Relaxed structures: Pm-3m LaCd(100) on Fm-3m TiN(100)

5 cells of LaCd(100) on 8 of TiN(100), with [02-1] along [001]; the film is strained by −3.1% and −3.1% in the plane and +5.4% along its normal. The learned potential PET-MAD placed the film on the substrate, for up to three pairs of terminations. DFT then relaxed up to 6 Å on each side of the interface, with the rest of the substrate held and the rest of the film rigid, and the same atoms of each slab alone.

The interface (15 Cd, 15 La, 48 N and 48 Ti atoms), relaxed in r2SCAN+rVV10:
126
Lattice="5.9858 5.9858 0 -5.9858 5.9858 0 0 0 38.4" pbc="T T F"
N -2.991 2.993 7.519
N 0.001 2.993 7.519
N -5.984 5.985 7.519
N -2.992 5.985 7.519
N 0.001 5.985 7.519
N 2.994 5.985 7.519
N -2.992 8.978 7.519
N 0.001 8.978 7.519
Ti -1.496 4.487 7.701
Ti 1.496 4.487 7.701
Ti -4.489 7.48 7.701
Ti -1.496 7.48 7.701
Ti 1.496 7.48 7.701
Ti 4.489 7.48 7.701
Ti -1.496 10.473 7.701
Ti 1.496 10.473 7.701
Ti -0.002 2.991 9.702
Ti 2.991 2.991 9.702
N -1.497 4.488 9.682
N 1.496 4.488 9.682
Ti -2.995 5.984 9.702
Ti -0.002 5.984 9.702
Ti 2.991 5.984 9.702
Ti 5.984 5.984 9.702
N -4.49 7.481 9.682
N -1.497 7.481 9.682
N 1.496 7.481 9.682
N 4.489 7.481 9.682
Ti -0.002 8.977 9.702
Ti 2.991 8.977 9.702
N -1.497 10.473 9.682
N 1.496 10.473 9.682
Ti 1.494 1.496 11.782
N -0.001 2.992 11.812
N 2.992 2.992 11.812
Ti -1.499 4.489 11.782
Ti 1.494 4.489 11.782
Ti 4.487 4.489 11.782
N -2.993 5.984 11.812
N -0.001 5.984 11.812
N 2.992 5.984 11.812
N 5.985 5.984 11.812
Ti -1.499 7.482 11.782
Ti 1.494 7.482 11.782
Ti 4.487 7.482 11.782
N -0.001 8.977 11.812
N 2.992 8.977 11.812
Ti 1.494 10.475 11.782
N 1.5 1.504 13.895
Ti -0.01 2.99 13.929
Ti 2.966 3.005 13.95
N -1.503 4.493 13.876
N 1.502 4.488 13.894
Ti -5.979 5.99 13.929
Ti -3.019 5.965 13.936
Ti 0.014 5.966 13.933
Ti 2.981 6.009 13.932
N -1.505 7.492 13.902
N 1.49 7.481 13.88
N 4.488 7.479 13.864
Ti 0.036 8.982 13.944
Ti 2.994 8.975 13.91
N -1.5 10.461 13.899
N 1.497 10.469 13.884
Ti -1.445 1.452 15.951
N -0.012 3 16.019
Ti -1.516 4.544 15.974
Ti 1.507 4.493 16.026
N -5.979 5.982 16.029
N -3.002 5.99 16.033
N -0.019 5.985 16.028
N 3.008 5.981 16.021
Ti 1.448 7.446 15.978
Ti -4.459 7.497 16.029
Ti -1.516 7.505 16.034
N 3 8.96 15.966
Ti -1.486 10.434 16.04
Ti 1.469 10.483 15.999
N 2.989 3.007 16.075
N 0.005 8.966 16.059
Ti 3.039 8.895 17.899
Ti -0.083 3.043 17.999
Ti -0.049 5.944 18.025
Ti -5.967 5.981 18.023
Ti -3.041 5.971 18.045
Ti 3.042 6.051 18.014
Ti 2.95 3.051 18.117
Ti 0.092 8.934 18.082
N -1.465 1.499 18.167
N 1.464 1.521 18.23
N -1.564 4.469 18.189
N 1.473 4.526 18.241
N 1.524 7.447 18.225
N 1.533 10.429 18.215
N -1.463 10.479 18.243
N -1.507 7.477 18.259
La -3.257 3.952 20.589
La 0.785 1.684 20.716
La 1.486 5.455 20.729
La -1.534 7.295 20.793
La -1.21 10.708 20.803
Cd 3.883 7.361 22.632
Cd -0.807 4.41 22.778
Cd 0.763 8.386 22.779
Cd 2.729 3.281 22.967
Cd -4.201 5.729 23.033
La 1.673 5.845 24.812
La -0.788 10.633 24.813
La 0.399 2.172 24.904
La -1.762 6.999 24.851
La -3.086 3.405 25.058
Cd 2.882 3.416 26.951
Cd -0.71 4.613 26.951
Cd -4.301 5.81 26.951
Cd 4.079 7.007 26.951
Cd 0.488 8.205 26.951
La 0.484 2.209 28.997
La -3.108 3.407 28.997
La 1.681 5.801 28.997
La -1.911 6.998 28.997
La -0.713 10.589 28.997
Cd 2.88 3.407 30.936
Cd -0.711 4.604 30.936
Cd -4.303 5.802 30.936
Cd 4.077 6.999 30.936
Cd 0.486 8.196 30.936

The strained slab of Pm-3m LaCd(100) alone (15 Cd and 15 La atoms), relaxed in r2SCAN+rVV10:
30
Lattice="5.9858 5.9858 0 -5.9858 5.9858 0 0 0 23.04" pbc="T T F"
La 0.836 2.671 6.624
La -2.756 3.868 6.624
La 2.033 6.263 6.624
La -1.558 7.46 6.624
La -0.361 11.051 6.624
Cd 3.23 3.869 8.468
Cd -0.361 5.066 8.468
Cd -3.953 6.263 8.468
Cd 4.427 7.46 8.468
Cd 0.836 8.657 8.468
La 0.836 2.671 10.512
La -2.756 3.868 10.512
La 2.033 6.263 10.512
La -1.559 7.46 10.512
La -0.361 11.051 10.512
Cd 3.23 3.869 12.54
Cd -0.361 5.067 12.54
Cd -3.953 6.264 12.54
Cd 4.427 7.461 12.54
Cd 0.836 8.658 12.54
La 0.832 2.663 14.586
La -2.759 3.86 14.586
La 2.029 6.254 14.586
La -1.562 7.452 14.586
La -0.365 11.043 14.586
Cd 3.228 3.861 16.525
Cd -0.363 5.058 16.525
Cd -3.954 6.255 16.525
Cd 4.426 7.452 16.525
Cd 0.834 8.649 16.525

The interface (15 Cd, 15 La, 48 N and 48 Ti atoms), relaxed in r2SCAN+rVV10:
126
Lattice="5.9858 5.9858 0 -5.9858 5.9858 0 0 0 38.4" pbc="T T F"
N -2.991 2.993 7.651
N 0.001 2.993 7.651
N -5.984 5.985 7.651
N -2.992 5.985 7.651
N 0.001 5.985 7.651
N 2.994 5.985 7.651
N -2.992 8.978 7.651
N 0.001 8.978 7.651
Ti -1.496 4.487 7.833
Ti 1.496 4.487 7.833
Ti -4.489 7.48 7.833
Ti -1.496 7.48 7.833
Ti 1.496 7.48 7.833
Ti 4.489 7.48 7.833
Ti -1.496 10.473 7.833
Ti 1.496 10.473 7.833
Ti -0.002 2.991 9.834
Ti 2.991 2.991 9.834
N -1.497 4.488 9.814
N 1.496 4.488 9.814
Ti -2.995 5.984 9.834
Ti -0.002 5.984 9.834
Ti 2.991 5.984 9.834
Ti 5.984 5.984 9.834
N -4.49 7.481 9.814
N -1.497 7.481 9.814
N 1.496 7.481 9.814
N 4.489 7.481 9.814
Ti -0.002 8.977 9.834
Ti 2.991 8.977 9.834
N -1.497 10.473 9.814
N 1.496 10.473 9.814
Ti 1.494 1.496 11.914
N -0.001 2.992 11.944
N 2.992 2.992 11.944
Ti -1.499 4.489 11.914
Ti 1.494 4.489 11.914
Ti 4.487 4.489 11.914
N -2.993 5.984 11.944
N -0.001 5.984 11.944
N 2.992 5.984 11.944
N 5.985 5.984 11.944
Ti -1.499 7.482 11.914
Ti 1.494 7.482 11.914
Ti 4.487 7.482 11.914
N -0.001 8.977 11.944
N 2.992 8.977 11.944
Ti 1.494 10.475 11.914
N -1.496 1.499 14.023
N 1.493 1.499 14.015
N -1.497 4.484 14.025
N 1.491 4.486 14.013
N -1.493 7.488 14.022
N 1.491 7.488 14.022
N -1.492 10.468 14.022
N 1.49 10.466 14.023
Ti 0.003 0.012 14.063
Ti -2.976 3.001 14.066
Ti 0.005 3.002 14.068
Ti 2.972 2.993 14.061
Ti -2.987 5.991 14.062
Ti -0.003 5.962 14.064
Ti 2.982 5.978 14.06
Ti -0.009 8.969 14.069
Ti -4.486 4.505 16.146
Ti -1.522 4.516 16.141
Ti 1.516 4.508 16.118
Ti 4.49 4.506 16.142
Ti -4.473 7.447 16.128
Ti 4.472 7.448 16.141
Ti -1.511 7.47 16.144
Ti 1.497 7.469 16.148
N 0.001 0.002 16.177
N -2.991 2.99 16.172
N -0.002 2.992 16.18
N 2.988 2.991 16.18
N -2.992 5.986 16.202
N -0.008 5.983 16.184
N 2.99 5.983 16.18
N -0.002 8.974 16.176
Ti -2.968 3.01 18.179
Ti 0.037 3.014 18.184
Ti 2.953 3.004 18.201
Ti -0.018 5.94 18.21
Ti -5.953 6.006 18.199
Ti 2.956 5.954 18.208
N 4.482 7.483 18.238
Ti -0.016 8.948 18.192
N 1.488 1.498 18.282
N -1.489 4.489 18.342
N 1.494 4.475 18.276
Ti -2.994 6 18.262
N -1.5 7.491 18.281
N 1.492 7.483 18.271
N -1.493 10.475 18.256
N 1.496 10.462 18.266
Cd -1.463 1.639 20.516
Cd 1.153 6.96 20.73
Cd 1.722 10.015 20.729
Cd -1.196 10.688 20.681
Cd -2.119 7.773 20.792
La -1.302 4.787 21.871
La -4.948 6.717 22.432
La 2.223 4.287 22.583
La -0.14 8.819 23.119
La 3.212 7.768 23.268
Cd -3.721 4.515 24.647
Cd -0.141 3.068 24.709
Cd 0.725 6.193 24.73
Cd -2.701 7.572 24.735
Cd 4.648 5.342 24.801
La 2.14 4.125 26.805
La -1.452 5.322 26.805
La -5.043 6.519 26.805
La 3.337 7.717 26.805
La -0.255 8.914 26.805
Cd -0.252 2.926 28.922
Cd -3.844 4.123 28.922
Cd 4.537 5.321 28.922
Cd 0.945 6.518 28.922
Cd -2.646 7.715 28.922
La 2.142 4.119 30.806
La -1.449 5.316 30.806
La -5.041 6.514 30.806
La 3.339 7.711 30.806
La -0.252 8.908 30.806

The strained slab of Pm-3m LaCd(100) alone (15 Cd and 15 La atoms), relaxed in r2SCAN+rVV10:
30
Lattice="5.9858 5.9858 0 -5.9858 5.9858 0 0 0 23.04" pbc="T T F"
Cd -0.077 2.954 6.446
Cd -3.669 4.151 6.446
Cd 4.711 5.348 6.446
Cd 1.12 6.545 6.446
Cd -2.472 7.742 6.446
La 2.316 4.151 8.443
La -1.275 5.348 8.443
La -4.867 6.545 8.443
La 3.514 7.742 8.443
La -0.078 8.94 8.443
Cd -0.078 2.955 10.52
Cd -3.669 4.152 10.52
Cd 4.711 5.349 10.52
Cd 1.119 6.547 10.52
Cd -2.472 7.744 10.52
La 2.316 4.152 12.529
La -1.276 5.35 12.529
La -4.867 6.547 12.529
La 3.513 7.744 12.529
La -0.079 8.941 12.529
Cd -0.076 2.954 14.646
Cd -3.667 4.151 14.646
Cd 4.713 5.348 14.646
Cd 1.121 6.545 14.646
Cd -2.47 7.742 14.646
La 2.318 4.147 16.53
La -1.273 5.344 16.53
La -4.865 6.541 16.53
La 3.515 7.738 16.53
La -0.076 8.935 16.53
